Relaxed point defects in In2ZnSnN4 (I-4)

Each is one defect in a periodic cell, named by the atoms that it adds and removes. Nearby atoms may have rearranged, and its site needn't be the most stable one. Unless it was free, the lattice is the bulk crystal's, which may come from another functional.

In in place of one Sn atom (In17N32Sn7Zn8, charge -1), relaxed in r2SCAN+rVV10:
64
Lattice="-9.7462 0 0 0 -9.7462 0 -4.8731 -4.8731 9.6976" pbc="T T T"
In -9.747 -9.748 0.012
Sn -7.31 -7.313 0.001
Sn -2.44 -7.311 0
Sn -2.438 -2.435 0
N -8.535 -8.441 1.225
N -3.671 -8.445 1.214
N -6.079 -6.173 1.218
N -1.215 -6.166 1.212
N -8.531 -3.583 1.209
N -3.668 -3.575 1.215
N -6.077 -1.303 1.215
N -1.213 -1.307 1.228
In -7.319 -9.76 2.432
In -2.43 -9.735 2.432
Zn -9.759 -7.308 2.426
Zn -4.871 -7.311 2.423
In -7.304 -4.869 2.421
In -2.443 -4.879 2.421
Zn -9.733 -2.441 2.426
Zn -4.875 -2.436 2.422
N -8.582 -11.017 3.581
N -3.741 -10.973 3.622
N -10.915 -8.473 3.58
N -6.007 -8.52 3.62
N -8.606 -6.09 3.621
N -3.745 -6.095 3.626
N -10.888 -3.656 3.619
N -6.003 -3.65 3.624
In -9.747 -9.746 4.847
Sn -4.874 -9.747 4.848
In -12.176 -7.319 4.838
Sn -9.747 -4.874 4.848
Sn -4.874 -4.873 4.848
In -7.32 -2.43 4.836
In -12.174 -12.175 4.855
In -7.318 -7.318 4.854
N -11.023 -10.91 6.111
N -6.097 -10.887 6.072
N -8.472 -8.581 6.113
N -3.652 -8.608 6.077
N -10.976 -6.006 6.073
N -6.1 -6 6.069
N -8.518 -3.742 6.075
N -3.648 -3.746 6.07
In -9.761 -12.175 7.256
In -4.871 -12.188 7.268
Zn -12.188 -9.762 7.273
Zn -7.308 -9.737 7.269
In -9.733 -7.318 7.257
In -4.88 -7.305 7.269
Zn -12.182 -4.872 7.274
Zn -7.311 -4.875 7.275
N -11.049 -13.412 8.48
N -6.172 -13.41 8.479
N -13.332 -10.965 8.484
N -8.444 -10.963 8.467
N -11.052 -8.53 8.468
N -6.167 -8.529 8.483
N -13.323 -6.083 8.477
N -8.446 -6.078 8.48
In -9.747 -9.747 9.68
In -4.875 -9.746 9.695
Sn -12.181 -7.31 9.695
In -9.748 -4.874 9.694
